Relaxed surfaces of CuNiSe2 (P-1)

Miller indices refer to the conventional cell with roughly a = 4.0 Å, b = 6.1 Å, c = 6.2 Å, alpha = 102.1°, beta = 95.1°, gamma = 99.3°. A slab's termination, or an adsorbate's site, needn't be the most stable one. Unless it was free, the lattice is the bulk crystal's, which may come from another functional.

A (10-1) slab with OH added as an adsorbate (12 Cu, 1 H, 12 Ni, 1 O and 24 Se atoms), relaxed in RPBE with the first 24 atoms held:
50
Lattice="7.1627 0 0 3.4906 11.843 0 0 0 23.0908" pbc="T T F"
Se 2.976 1.838 5.808
Se 4.721 7.759 5.808
Se 6.516 1.823 5.883
Se 8.261 7.745 5.883
Cu 4.65 5.499 6.426
Cu 6.396 11.42 6.426
Ni 1.158 3.15 6.588
Ni 2.903 9.071 6.588
Ni 4.752 2.917 7.062
Ni 6.497 8.839 7.062
Se 6.562 4.467 7.323
Se 8.307 10.389 7.323
Cu 0.901 0.818 7.437
Cu 2.646 6.74 7.437
Se 2.86 4.345 7.68
Se 4.605 10.267 7.68
Se 4.908 1.832 9.389
Se 6.653 7.754 9.389
Cu 6.583 5.324 9.592
Cu 8.328 11.246 9.592
Se 1.254 1.666 9.679
Se 3 7.588 9.679
Ni 3.041 3.273 9.907
Ni 4.786 9.194 9.907
Ni 6.661 2.952 10.65
Ni 8.413 8.851 10.655
Se 8.438 4.545 10.94
Se 10.191 10.458 10.877
Cu 3.102 0.822 10.996
Cu 4.867 6.817 11.012
Se 4.789 4.393 11.178
Se 6.551 10.234 11.338
Se 6.792 1.897 12.837
Se 8.568 7.829 12.88
Cu 10.454 11.351 13.098
Se 3.07 1.757 13.234
Cu 8.604 5.476 13.224
Se 4.892 7.61 13.279
Ni 4.874 3.326 13.463
Ni 6.705 9.204 13.732
Ni 1.321 3.085 13.943
Ni 3.159 8.998 13.929
Cu 5.015 0.827 14.134
Se 3.106 4.414 14.662
Cu 6.669 6.58 14.743
Se 4.858 10.439 14.665
Se 8.606 10.432 14.728
Se 6.64 4.298 14.77
O 6.903 8.292 15.576
H 6.113 8.56 16.084

A (10-1) slab with OH added as an adsorbate (12 Cu, 1 H, 12 Ni, 1 O and 24 Se atoms), relaxed in RPBE with the first 24 atoms held:
50
Lattice="7.1627 0 0 3.4906 11.843 0 0 0 23.0908" pbc="T T F"
Se 2.976 1.838 5.808
Se 4.721 7.759 5.808
Se 6.516 1.823 5.883
Se 8.261 7.745 5.883
Cu 4.65 5.499 6.426
Cu 6.396 11.42 6.426
Ni 1.158 3.15 6.588
Ni 2.903 9.071 6.588
Ni 4.752 2.917 7.062
Ni 6.497 8.839 7.062
Se 6.562 4.467 7.323
Se 8.307 10.389 7.323
Cu 0.901 0.818 7.437
Cu 2.646 6.74 7.437
Se 2.86 4.345 7.68
Se 4.605 10.267 7.68
Se 4.908 1.832 9.389
Se 6.653 7.754 9.389
Cu 6.583 5.324 9.592
Cu 8.328 11.246 9.592
Se 1.254 1.666 9.679
Se 3 7.588 9.679
Ni 3.041 3.273 9.907
Ni 4.786 9.194 9.907
Ni 6.658 2.936 10.679
Ni 8.408 8.858 10.677
Se 8.448 4.534 10.925
Se 10.201 10.454 10.88
Cu 3.122 0.862 10.97
Cu 4.877 6.812 10.995
Se 4.788 4.379 11.204
Se 6.543 10.292 11.226
Se 6.736 1.865 12.912
Se 8.632 7.831 12.926
Cu 1.675 5.421 13.143
Cu 10.016 11.275 13.075
Se 3.083 1.745 13.248
Se 4.935 7.641 13.289
Ni 4.897 3.294 13.566
Ni 6.776 9.153 13.763
Ni 1.311 3.058 13.972
Ni 3.223 8.998 14.093
Cu 6.849 6.591 14.192
Cu 4.924 0.808 14.369
Se 3.117 4.369 14.735
Se 6.679 4.343 14.814
Se 8.577 10.338 14.892
H 2.086 0.171 15.149
Se 5.068 9.727 15.294
O 4.917 11.541 15.7

A (10-1) slab with OH added as an adsorbate (12 Cu, 1 H, 12 Ni, 1 O and 24 Se atoms), relaxed in RPBE with the first 24 atoms held:
50
Lattice="7.1627 0 0 3.4906 11.843 0 0 0 23.0908" pbc="T T F"
Se 2.976 1.838 5.808
Se 4.721 7.759 5.808
Se 6.516 1.823 5.883
Se 8.261 7.745 5.883
Cu 4.65 5.499 6.426
Cu 6.396 11.42 6.426
Ni 1.158 3.15 6.588
Ni 2.903 9.071 6.588
Ni 4.752 2.917 7.062
Ni 6.497 8.839 7.062
Se 6.562 4.467 7.323
Se 8.307 10.389 7.323
Cu 0.901 0.818 7.437
Cu 2.646 6.74 7.437
Se 2.86 4.345 7.68
Se 4.605 10.267 7.68
Se 4.908 1.832 9.389
Se 6.653 7.754 9.389
Cu 6.583 5.324 9.592
Cu 8.328 11.246 9.592
Se 1.254 1.666 9.679
Se 3 7.588 9.679
Ni 3.041 3.273 9.907
Ni 4.786 9.194 9.907
Ni 6.68 2.938 10.679
Ni 8.4 8.856 10.668
Se 8.46 4.546 10.915
Se 10.181 10.456 10.926
Cu 3.134 0.891 11.014
Cu 4.862 6.81 11.009
Se 4.802 4.382 11.195
Se 6.531 10.305 11.174
Se 6.858 1.917 12.893
Se 8.559 7.804 12.906
Cu 1.608 5.382 13.178
Cu 10.325 11.386 13.18
Se 3.29 1.686 13.306
Se 4.831 7.661 13.289
Ni 6.627 9.245 13.449
Ni 5.017 3.316 13.525
Ni 1.472 3.02 13.971
Ni 3.089 9.035 13.981
Cu 6.775 6.665 14.146
Se 4.88 10.374 14.618
Se 3.233 4.395 14.683
Se 6.811 4.394 14.746
Se 8.386 10.337 14.654
Cu 4.93 0.936 14.835
O 6.071 1.145 16.268
H 5.981 0.428 16.919

A (10-1) slab with O2H added as an adsorbate (12 Cu, 1 H, 12 Ni, 2 O and 24 Se atoms), relaxed in RPBE with the first 24 atoms held:
51
Lattice="7.1627 0 0 3.4906 11.843 0 0 0 23.0908" pbc="T T F"
Se 2.976 1.838 5.808
Se 4.721 7.759 5.808
Se 6.516 1.823 5.883
Se 8.261 7.745 5.883
Cu 4.65 5.499 6.426
Cu 6.396 11.42 6.426
Ni 1.158 3.15 6.588
Ni 2.903 9.071 6.588
Ni 4.752 2.917 7.062
Ni 6.497 8.839 7.062
Se 6.562 4.467 7.323
Se 8.307 10.389 7.323
Cu 0.901 0.818 7.437
Cu 2.646 6.74 7.437
Se 2.86 4.345 7.68
Se 4.605 10.267 7.68
Se 4.908 1.832 9.389
Se 6.653 7.754 9.389
Cu 6.583 5.324 9.592
Cu 8.328 11.246 9.592
Se 1.254 1.666 9.679
Se 3 7.588 9.679
Ni 3.041 3.273 9.907
Ni 4.786 9.194 9.907
Ni 6.663 2.93 10.7
Ni 8.409 8.849 10.674
Se 8.448 4.546 10.901
Se 10.191 10.458 10.895
Cu 3.129 0.883 10.979
Cu 4.847 6.854 11.105
Se 4.801 4.4 11.184
Se 6.548 10.298 11.197
Se 6.869 1.812 12.909
Se 8.641 7.812 12.863
Cu 8.727 5.41 13.121
Se 3.161 1.764 13.235
Cu 10.354 11.099 13.214
Ni 4.982 3.311 13.452
Se 5.015 7.579 13.463
Ni 6.751 9.21 13.481
Ni 1.401 3.054 13.974
Cu 5.069 0.801 14.178
Cu 7.017 6.797 14.502
Ni 3.132 8.769 14.464
Se 3.203 4.405 14.623
Se 4.949 10.281 14.602
Se 6.76 4.403 14.691
Se 8.447 10.386 14.758
O 2.665 7.582 15.83
O 8.377 7.347 16.161
H 8.495 6.54 16.701

A (10-1) slab with O2H added as an adsorbate (12 Cu, 1 H, 12 Ni, 2 O and 24 Se atoms), relaxed in RPBE with the first 24 atoms held:
51
Lattice="7.1627 0 0 3.4906 11.843 0 0 0 23.0908" pbc="T T F"
Se 2.976 1.838 5.808
Se 4.721 7.759 5.808
Se 6.516 1.823 5.883
Se 8.261 7.745 5.883
Cu 4.65 5.499 6.426
Cu 6.396 11.42 6.426
Ni 1.158 3.15 6.588
Ni 2.903 9.071 6.588
Ni 4.752 2.917 7.062
Ni 6.497 8.839 7.062
Se 6.562 4.467 7.323
Se 8.307 10.389 7.323
Cu 0.901 0.818 7.437
Cu 2.646 6.74 7.437
Se 2.86 4.345 7.68
Se 4.605 10.267 7.68
Se 4.908 1.832 9.389
Se 6.653 7.754 9.389
Cu 6.583 5.324 9.592
Cu 8.328 11.246 9.592
Se 1.254 1.666 9.679
Se 3 7.588 9.679
Ni 3.041 3.273 9.907
Ni 4.786 9.194 9.907
Ni 6.661 2.922 10.685
Ni 8.41 8.849 10.702
Se 8.443 4.533 10.906
Se 10.198 10.461 10.916
Cu 3.113 0.903 11.04
Cu 4.872 6.801 10.98
Se 4.802 4.373 11.196
Se 6.544 10.303 11.204
Se 6.866 1.872 12.884
Se 8.596 7.723 12.907
Cu 3.436 11.325 13.14
Cu 8.658 5.22 13.202
Se 4.887 7.659 13.247
Se 3.187 1.727 13.336
Ni 4.98 3.282 13.513
Ni 6.713 9.196 13.494
Ni 3.124 8.965 13.975
Cu 5.116 0.686 14.156
Cu 6.797 6.677 14.183
Ni 1.377 2.918 14.375
Se 3.212 4.41 14.645
Se 4.942 10.27 14.686
Se 6.689 4.43 14.8
Se 8.48 10.263 14.758
O 0.803 1.609 15.637
O 1.34 1.925 16.925
H 7.746 2.373 17.358

A (10-1) slab with O2H added as an adsorbate (12 Cu, 1 H, 12 Ni, 2 O and 24 Se atoms), relaxed in RPBE with the first 24 atoms held:
51
Lattice="7.1627 0 0 3.4906 11.843 0 0 0 23.0908" pbc="T T F"
Se 2.976 1.838 5.808
Se 4.721 7.759 5.808
Se 6.516 1.823 5.883
Se 8.261 7.745 5.883
Cu 4.65 5.499 6.426
Cu 6.396 11.42 6.426
Ni 1.158 3.15 6.588
Ni 2.903 9.071 6.588
Ni 4.752 2.917 7.062
Ni 6.497 8.839 7.062
Se 6.562 4.467 7.323
Se 8.307 10.389 7.323
Cu 0.901 0.818 7.437
Cu 2.646 6.74 7.437
Se 2.86 4.345 7.68
Se 4.605 10.267 7.68
Se 4.908 1.832 9.389
Se 6.653 7.754 9.389
Cu 6.583 5.324 9.592
Cu 8.328 11.246 9.592
Se 1.254 1.666 9.679
Se 3 7.588 9.679
Ni 3.041 3.273 9.907
Ni 4.786 9.194 9.907
Ni 6.676 2.931 10.689
Ni 8.402 8.859 10.665
Se 8.456 4.54 10.914
Se 10.181 10.458 10.928
Cu 3.134 0.895 11.016
Cu 4.864 6.803 11.001
Se 4.802 4.377 11.198
Se 6.532 10.308 11.17
Se 6.849 1.898 12.926
Se 8.571 7.796 12.893
Cu 1.611 5.379 13.17
Cu 10.296 11.369 13.197
Se 3.287 1.692 13.31
Se 4.844 7.656 13.274
Ni 6.641 9.242 13.439
Ni 5.016 3.319 13.535
Ni 1.467 3.022 13.981
Ni 3.102 9.013 13.977
Cu 6.789 6.683 14.145
Se 4.888 10.362 14.613
Se 3.229 4.398 14.688
Se 6.809 4.414 14.735
Se 8.404 10.312 14.665
Cu 4.938 0.917 14.839
O 5.661 0.873 16.58
O 6.789 1.729 16.812
H 7.334 1.153 17.387

A (10-1) slab (12 Cu, 12 Ni and 24 Se atoms), relaxed in RPBE with the first 24 atoms held:
48
Lattice="7.1627 0 0 3.4906 11.843 0 0 0 23.0908" pbc="T T F"
Se 2.976 1.838 5.808
Se 4.721 7.759 5.808
Se 6.516 1.823 5.883
Se 8.261 7.745 5.883
Cu 4.65 5.499 6.426
Cu 6.396 11.42 6.426
Ni 1.158 3.15 6.588
Ni 2.903 9.071 6.588
Ni 4.752 2.917 7.062
Ni 6.497 8.839 7.062
Se 6.562 4.467 7.323
Se 8.307 10.389 7.323
Cu 0.901 0.818 7.437
Cu 2.646 6.74 7.437
Se 2.86 4.345 7.68
Se 4.605 10.267 7.68
Se 4.908 1.832 9.389
Se 6.653 7.754 9.389
Cu 6.583 5.324 9.592
Cu 8.328 11.246 9.592
Se 1.254 1.666 9.679
Se 3 7.588 9.679
Ni 3.041 3.273 9.907
Ni 4.786 9.194 9.907
Ni 6.664 2.933 10.685
Ni 8.409 8.854 10.684
Se 8.45 4.539 10.915
Se 10.195 10.46 10.914
Cu 3.122 0.881 10.999
Cu 4.867 6.803 11
Se 4.797 4.373 11.203
Se 6.543 10.294 11.205
Se 6.836 1.862 12.913
Se 8.587 7.783 12.912
Cu 1.634 5.388 13.155
Cu 3.381 11.307 13.157
Se 3.137 1.741 13.267
Se 4.884 7.66 13.27
Ni 4.946 3.29 13.535
Ni 6.694 9.211 13.53
Ni 1.377 3.056 14.004
Ni 3.126 8.976 14.009
Cu 5.045 0.704 14.165
Cu 6.797 6.631 14.167
Se 3.179 4.386 14.712
Se 4.931 10.305 14.711
Se 6.726 4.371 14.786
Se 8.469 10.287 14.785
